Relaxed crystal structures

RhSn (P-62m), no spin, relaxed in r2SCAN:
{"group": "P-62m", "cell": {"a": 5.607, "c": 4.293}, "sites": [["Rh", "3f", 0.4649, 0, 0], ["Sn", "1a", 0, 0, 0], ["Sn", "2d", "1/3", "2/3", 0.5]]}

Rh2IrSn3 (Amm2), relaxed in r2SCAN:
{"group": "Amm2", "cell": {"a": 4.302, "b": 9.756, "c": 5.606}, "sites": [["Ir", "2a", 0, 0, 0.46], ["Rh", "4d", 0, 0.2311, 0.7665], ["Sn", "2a", 0, 0, -0.0041], ["Sn", "4e", 0.5, 0.3327, -0.003]]}

Rh3InSnSb (P-6m2), relaxed in r2SCAN:
{"group": "P-6m2", "cell": {"a": 5.655, "c": 4.213}, "sites": [["Rh", "3j", 0.5009, 0.4991, 0], ["In", "1a", 0, 0, 0], ["Sn", "1d", "1/3", "2/3", 0.5], ["Sb", "1f", "2/3", "1/3", 0.5]]}

Rh3InSnSb (P-6), relaxed in r2SCAN:
{"group": "P-6", "cell": {"a": 5.59, "c": 4.336}, "sites": [["Rh", "3j", 0.4524, -0.002, 0], ["Sb", "1a", 0, 0, 0], ["Sn", "1d", "1/3", "2/3", 0.5], ["In", "1f", "2/3", "1/3", 0.5]]}

RhIrSn2 (P-3m1), relaxed in r2SCAN:
{"group": "P-3m1", "cell": {"a": 3.954, "c": 5.686}, "sites": [["Rh", "1a", 0, 0, 0], ["Ir", "1b", 0, 0, 0.5], ["Sn", "2d", "1/3", "2/3", 0.2514]]}

CoRh2Sn3 (Amm2), relaxed in r2SCAN:
{"group": "Amm2", "cell": {"a": 4.257, "b": 9.405, "c": 5.565}, "sites": [["Co", "2a", 0, 0, 0.47], ["Rh", "4d", 0, 0.2355, 0.7601], ["Sn", "2a", 0, 0, 0.0104], ["Sn", "4e", 0.5, 0.3395, -0.0032]]}
